Relaxed structures: amorphous SiO2/HfO2 with an oxide layer of 50% Ca and 50% Mo

Each slab has the added oxide between SiO2 below and HfO2 above. Learned potentials melted, quenched and relaxed it. DFT then relaxed only its middle, for up to 12 steps.

A slab (Ca4Hf24Mo4O112Si24), relaxed in r2SCAN:
168
Lattice="10.5 0 0 0 10.5 0 0 0 30" pbc="T T F"
O 8.124 0.929 5.41
O 9.106 3.44 5.61
O 7.974 6.078 5.553
O 7.489 8.835 5.627
O 5.513 0.102 5.723
O 0.269 1.223 5.681
Si 9.298 1.867 6.048
Si 7.098 10.354 6.071
O 2.879 0.58 6.222
O 4.642 2.486 6.314
Si 8.251 4.642 6.332
O 5.643 7.14 6.347
Si 7.268 7.373 6.307
O 6.774 4.021 6.532
O 1.047 9.253 6.486
Si 1.318 0.357 6.602
Si 4.408 0.924 6.606
O 4.247 4.987 6.569
O 2.831 7.26 6.666
Si 5.257 3.793 7.001
Si 4.265 6.544 6.989
Si 1.547 7.996 7.392
O 7.22 0.104 7.683
O 9.171 1.807 7.668
O 9.016 5.047 7.721
O 0.276 7.023 7.675
O 8.074 7.434 7.74
O 1.049 0.831 8.139
O 4.71 0.629 8.196
Si 9.333 6.546 8.295
O 5.75 8.758 8.5
O 5.366 3.629 8.613
O 4.401 6.579 8.611
Si 6.03 10.327 8.737
Si 10.263 1.562 8.82
O 2.059 8.61 8.8
O 2.837 3.448 9.173
O 0.228 3.112 9.32
Si 5.104 7.68 9.58
Si 4.297 3.621 9.793
O 9.386 6.238 9.87
O 9.632 0.862 10.073
O 6.333 0.276 10.239
Si 1.595 3.152 10.234
Si 2.234 8.427 10.392
O 6.37 7.253 10.503
O 3.833 8.068 10.55
O 0.982 7.486 10.784
Ca 8.983 3.983 10.992
O 1.782 1.872 11.089
O 1.569 4.564 11.095
Si 10.015 7 11.199
O 4.697 3.793 11.255
O 8.86 8.125 11.441
O 1.997 9.62 11.485
Si 5.94 0.087 11.817
Si 7.271 7.824 11.774
O 4.334 0.085 11.884
Ca 0.113 0.637 12.015
O 10.09 5.859 12.305
O 6.569 9.174 12.272
O 7.608 3.359 12.445
O 10.438 3.352 12.736
Si 3.07 10.029 12.671
O 6.321 1.269 12.788
Mo 1.085 4.618 12.929
O 7.285 6.667 12.876
O 2.349 6.244 13.079
O 8.954 1.06 13.28
Si 7.72 2.007 13.36
O 2.403 3.41 13.492
Ca 5.435 3.63 13.472
O 3.462 8.679 13.476
O 2.32 0.637 13.596
O 4.922 6.369 13.755
Si 3.48 7.097 13.848
Si 6.499 6.503 14.308
Si 2.318 2.046 14.477
O 7.126 2.489 14.805
O 0.608 5.113 14.771
O 6.863 5.097 14.954
O 0.386 7.956 15.088
O 6.737 7.817 15.17
O 3.721 2.243 15.252
O 0.992 2.113 15.368
O 3.037 6.992 15.437
Mo 1.24 6.621 15.655
Hf 7.443 3.655 16.397
O 8.053 9.686 16.388
O 5.358 3.666 16.648
O 2.255 4.031 16.746
O 9.176 4.662 16.816
O 8.778 2.185 16.912
Hf 0.054 3.06 16.935
Mo 7.408 8.176 16.97
Mo 3.717 3.1 17.094
O 8.8 7.173 17.295
O 1.118 6.521 17.377
O 6.02 6.915 17.497
O 3.361 1.55 17.834
Ca 8.916 0.324 18.297
O 0.479 1.77 18.412
O 7.187 4.125 18.616
O 7.179 9.1 18.64
O 3.396 9.479 18.702
O 3.982 3.968 18.8
O 0.303 4.268 18.765
Hf 8.967 5.532 18.785
O 0.384 9.628 18.766
O 3.579 6.571 18.924
Hf 1.997 0.333 19.009
Hf 5.5 5.801 19.067
Hf 1.772 5.901 19.381
O 10.337 6.786 19.583
O 7.523 6.549 19.655
O 8.892 1.97 20.083
O 5.582 2.028 20.219
O 2.139 2.001 20.297
Hf 0.202 2.928 20.298
Hf 3.751 8.423 20.29
Hf 7.248 3.09 20.447
Hf 0.259 8.563 20.425
O 5.363 7.223 20.456
Hf 7.043 8.387 20.505
Hf 3.915 2.97 20.599
O 9.037 4.435 20.716
O 1.977 7.424 20.661
O 1.997 4.5 20.797
O 5.515 4.51 20.827
O 8.922 9.332 20.814
O 1.944 9.902 20.825
O 5.457 9.638 20.86
O 0.236 1.05 22.42
O 3.736 1.057 22.416
O 7.236 1.057 22.419
O 0.239 6.3 22.424
O 3.736 6.308 22.421
O 7.235 6.31 22.424
O 0.238 3.774 22.614
O 3.737 3.782 22.617
O 7.24 3.784 22.612
O 0.236 9.024 22.605
O 3.737 9.031 22.619
O 7.236 9.031 22.617
Hf 1.986 4.896 22.906
Hf 5.488 4.9 22.902
Hf 8.99 4.898 22.905
Hf 1.985 10.144 22.898
Hf 5.486 10.148 22.904
Hf 8.987 10.146 22.899
Hf 0.236 2.307 24.005
Hf 3.735 2.309 24.002
Hf 7.237 2.313 24.001
Hf 0.237 7.561 24.003
Hf 3.736 7.559 24.008
Hf 7.236 7.563 24.008
O 1.985 1.014 24.37
O 5.484 1.019 24.373
O 8.985 1.017 24.372
O 1.984 3.456 24.434
O 5.489 3.46 24.427
O 8.987 3.459 24.431
O 1.989 6.267 24.378
O 5.485 6.269 24.376
O 8.987 6.269 24.377
O 1.981 8.709 24.429
O 5.487 8.711 24.436
O 8.99 8.711 24.428

A slab (Ca4Hf24Mo4O112Si24), relaxed in r2SCAN:
168
Lattice="10.5 0 0 0 10.5 0 0 0 30" pbc="T T F"
O 7.371 4.934 5.414
O 4.651 5.591 5.386
O 2.756 3.813 5.622
O 6.246 7.569 5.601
O 1.428 1.684 5.661
O 9.384 2.866 5.656
O 9.777 0.232 5.926
Si 6.162 5.963 5.903
O 4.251 1.66 6.088
Si 10.389 1.69 6.23
Si 8.045 3.649 6.242
Si 3.29 5.213 6.205
O 2.093 6.323 6.217
O 6.211 10.37 6.227
Si 2.782 2.344 6.31
O 6.855 2.518 6.266
O 8.3 8.687 6.374
Si 6.706 8.83 6.547
O 0.492 8.458 6.564
Si 5.757 1.38 6.701
Si 9.676 9.382 6.809
Si 1.117 7.121 7.256
O 6.214 5.723 7.509
O 8.59 4.231 7.682
O 3.717 4.89 7.735
O 10.267 6.33 7.742
O 10.495 1.789 7.861
O 2.528 2.356 7.929
O 6.161 8.542 8.044
O 5.701 1.542 8.314
O 9.468 9.701 8.38
O 0.676 4.146 8.546
Si 9.78 4.975 8.508
Si 5.046 5.304 8.541
O 2.06 7.514 8.527
Si 1.121 2.605 8.703
O 5.488 4.008 9.362
Si 5.431 8.156 9.405
O 4.076 9.07 9.439
O 4.872 6.581 9.542
Si 2.522 8.595 9.624
O 1.445 9.85 9.57
Si 5.479 2.403 9.656
O 8.951 5.311 9.835
Si 10.326 9.445 9.809
O 0.975 2.443 10.317
O 4.059 2.092 10.431
O 0.074 8.002 10.53
O 6.576 8.29 10.515
O 6.665 2.133 10.717
O 2.613 7.721 10.999
O 9.566 10.275 11.02
Si 8.832 5.203 11.435
Si 0.894 3.412 11.648
O 10.41 4.715 11.735
O 2.498 3.829 11.848
Si 3.787 2.777 11.884
O 8.226 6.634 11.932
O 7.832 4.071 12.019
Si 7.008 7.765 12.016
Ca 4.01 6.133 12.117
Si 6.682 2.921 12.172
O 5.139 3.659 12.186
Mo 1.185 8.006 12.322
Si 9.153 9.737 12.515
O 7.613 9.213 12.639
O 0.375 2.466 12.827
O 5.715 7.289 12.766
O 3.499 1.648 13.001
O 10.006 8.453 13.019
O 1.975 9.369 12.95
O 1.706 6.625 13.232
O 6.8 1.934 13.391
O 9.459 0.393 13.614
Si 10.481 1.552 14.075
O 4.106 5.17 14.141
Ca 6.256 0.163 14.496
Si 3.054 1.522 14.569
O 1.43 1.114 14.702
O 9.636 2.462 15.187
O 2.963 3.026 15.226
O 3.996 0.518 15.387
O 7.486 8.664 15.478
Mo 3.209 5.012 15.59
O 3.067 6.894 15.919
O 9.9 7.287 15.886
O 1.368 5.026 16.055
O 7.451 0.722 16.587
Mo 8.281 7.637 16.587
O 7.216 6.229 16.745
Hf 1.288 7.085 16.692
O 10.261 0.647 16.755
Mo 8.751 1.94 16.803
Ca 1.311 2.57 16.755
O 4.187 4.603 16.991
O 7.736 3.367 17.157
O 1.452 8.878 17.603
Ca 3.705 10.029 17.712
O 10.021 2.917 18.061
O 8.54 8.741 18.066
O 5.669 8.842 18.213
O 1.917 1.021 18.435
O 5.356 0.937 18.533
O 9.102 6.244 18.46
O 1.591 6.32 18.524
Hf 0.292 10.344 18.502
Hf 7.102 5.101 18.568
O 8.787 0.852 18.672
O 1.933 3.819 18.67
O 5.294 6.229 18.678
Hf 6.971 10.278 18.736
O 5.664 3.783 19.128
Hf 0.023 4.757 19.117
Hf 3.793 4.831 19.075
O 8.454 4.073 19.684
O 3.487 8.659 19.785
Hf 5.36 7.761 19.923
O 0.094 8.732 19.92
Hf 5.199 2.084 20.143
Hf 1.939 2.252 20.122
Hf 1.853 7.625 20.109
Hf 8.852 7.581 20.062
Hf 9.047 2.249 20.159
O 7.181 8.908 20.278
O 7.167 6.309 20.388
O 0.198 0.913 20.453
O 7.105 1.215 20.517
O 3.618 3.423 20.462
O 3.559 0.953 20.631
O 0.243 3.443 20.589
O 0.056 6.218 20.613
O 3.463 6.198 20.551
O 1.863 2.136 22.224
O 5.357 2.134 22.218
O 8.866 2.138 22.216
O 1.863 7.385 22.22
O 5.361 7.385 22.22
O 8.864 7.388 22.217
O 1.861 4.862 22.413
O 5.358 4.864 22.409
O 8.86 4.866 22.41
O 1.863 10.111 22.412
O 5.359 10.114 22.416
O 8.863 10.117 22.412
Hf 0.114 0.733 22.704
Hf 3.611 0.732 22.709
Hf 7.111 0.731 22.703
Hf 0.11 5.982 22.703
Hf 3.61 5.983 22.705
Hf 7.11 5.983 22.703
Hf 1.86 3.398 23.805
Hf 5.359 3.397 23.799
Hf 8.861 3.396 23.798
Hf 1.861 8.647 23.803
Hf 5.361 8.646 23.804
Hf 8.862 8.649 23.8
O 0.111 2.108 24.175
O 3.612 2.109 24.178
O 7.112 2.107 24.169
O 0.108 4.549 24.229
O 3.611 4.55 24.231
O 7.108 4.547 24.225
O 0.111 7.359 24.172
O 3.61 7.358 24.175
O 7.112 7.358 24.172
O 0.111 9.801 24.229
O 3.61 9.799 24.235
O 7.111 9.799 24.229

A slab (Ca4Hf24Mo4O112Si24), relaxed in r2SCAN:
168
Lattice="10.5 0 0 0 10.5 0 0 0 30" pbc="T T F"
O 0.847 8.879 5.276
O 0.932 1.259 5.491
O 0.265 6.257 5.603
O 2.784 7.264 5.618
Si 1.23 7.497 6.046
Si 0.783 10.255 6.127
O 1.045 3.868 6.196
O 5.348 8.243 6.228
O 8.918 4.305 6.265
O 4.71 5.647 6.356
Si 10.377 4.962 6.509
Si 4.135 7.156 6.475
Si 1.398 2.364 6.62
O 9.794 10.191 6.723
O 8.168 1.87 6.846
O 2.973 2.084 6.922
O 4.761 0.127 7.012
O 6.418 3.913 7.043
O 2.071 10.156 7.145
Si 7.937 3.423 7.22
O 7.31 9.97 7.228
Si 5.804 9.42 7.296
Si 8.584 0.428 7.47
Si 3.33 0.616 7.551
Si 5.347 4.935 7.671
O 1.03 7.616 7.675
O 0.608 2.029 8.001
O 3.703 7.353 8.034
O 10.328 5.417 8.072
O 4.253 4.157 8.581
O 5.888 6.121 8.693
O 8.192 3.64 8.793
Si 0.256 6.779 8.84
O 5.713 8.797 8.8
O 9.165 0.664 8.992
Si 4.938 7.411 9.09
O 3.46 0.611 9.159
O 9.364 7.506 9.275
Si 10.449 1.578 9.406
O 1.233 6.624 10.083
O 2.702 2.803 10.171
Si 3.82 3.993 10.183
O 1.051 0.738 10.278
O 10.104 2.862 10.312
Si 8.745 3.763 10.318
Si 2.594 1.227 10.365
O 4.481 7.262 10.601
O 8.999 5.323 10.681
Si 8.71 6.978 10.674
O 2.965 5.089 11.022
O 5.115 3.737 11.071
O 7.215 7.154 11.11
Ca 6.064 1.833 11.378
O 7.742 3.214 11.431
Si 1.809 6.082 11.481
O 3.332 0.8 11.732
O 9.784 7.54 11.797
O 7.167 10.372 11.785
Si 4.152 7.567 12.128
Ca 6.816 5.225 12.225
O 2.567 7.298 12.308
O 4.547 9.092 12.443
O 0.69 5.507 12.52
Si 3.849 10.451 13.032
Si 10.055 6.567 13.082
O 5.055 6.644 13.196
O 5.191 0.774 13.495
Mo 7.286 10.009 13.457
O 8.908 9.397 13.6
O 8.589 6.165 13.699
O 2.788 10.146 14.139
Ca 0.71 9.598 14.174
O 7.414 1.036 14.347
O 0.126 7.451 14.319
O 6.73 8.318 14.369
Si 5.44 7.304 14.672
O 3.347 2.312 14.801
O 5.92 3.7 14.933
O 4.148 8.019 15.237
Hf 8.756 7.67 15.312
Hf 5.588 1.717 15.352
O 0.757 1.326 15.491
O 0.789 4.315 15.47
Mo 1.803 2.717 15.576
O 3.498 4.855 15.8
O 6.017 6.255 15.779
O 9.851 9.271 16.001
O 5.514 10.34 16.136
O 9.093 3.442 16.368
Mo 5.016 4.398 16.432
O 9.319 6.125 16.425
Si 10.099 4.708 16.573
Hf 3.934 9.24 16.787
O 7.166 1.728 16.889
O 4.788 2.666 16.938
O 7.495 8.295 16.964
O 2.105 9.781 17.127
O 2.171 2.763 17.261
Si 7.872 3.123 17.391
O 6.996 4.515 17.427
O 1.798 6.78 17.465
Hf 0.211 10.085 17.56
Hf 6.65 6.694 17.885
Hf 6.835 10.203 17.922
O 4.873 7.874 17.976
O 0.178 4.611 18.114
O 4.817 5.236 18.219
O 4.699 10.429 18.446
O 8.802 10.243 18.511
O 0.306 1.382 18.644
O 0.1 8.35 18.67
O 8.451 2.926 18.884
Hf 1.295 3.156 19.121
Mo 1.439 6.92 19.107
O 8.073 6.608 19.244
O 6.81 8.745 19.497
O 6.869 1.011 19.567
O 3.2 2.786 19.652
O 2.147 5.22 19.729
O 2.694 7.976 19.721
Hf 4.89 1.4 19.924
Hf 9.12 1.3 19.988
Ca 9.02 4.815 20.027
Hf 9.013 8.34 20.02
Hf 4.799 8.408 19.976
Hf 4.155 4.714 20.088
O 10.425 6.75 20.502
O 10.44 2.991 20.612
O 5.463 3.276 20.596
O 5.133 6.516 20.581
O 9.986 10.071 20.684
O 4.883 10.172 20.822
O 3.9 1.368 22.271
O 9.147 1.366 22.267
O 3.895 4.86 22.273
O 9.145 4.86 22.275
O 3.899 8.359 22.274
O 9.147 8.357 22.273
O 1.173 1.362 22.468
O 6.424 1.361 22.463
O 1.171 4.861 22.476
O 6.422 4.86 22.47
O 1.173 8.359 22.471
O 6.423 8.36 22.468
Hf 0.058 3.111 22.76
Hf 5.307 3.11 22.756
Hf 0.058 6.61 22.763
Hf 5.308 6.608 22.757
Hf 0.061 10.111 22.754
Hf 5.311 10.111 22.757
Hf 2.645 1.361 23.855
Hf 7.895 1.361 23.852
Hf 2.644 4.859 23.86
Hf 7.893 4.859 23.858
Hf 2.644 8.359 23.858
Hf 7.893 8.359 23.856
O 3.936 3.11 24.229
O 9.187 3.109 24.232
O 3.935 6.61 24.228
O 9.185 6.61 24.233
O 3.938 10.113 24.227
O 9.187 10.113 24.221
O 1.495 3.109 24.287
O 6.745 3.109 24.281
O 1.495 6.612 24.291
O 6.745 6.611 24.284
O 1.498 10.111 24.281
O 6.748 10.112 24.281
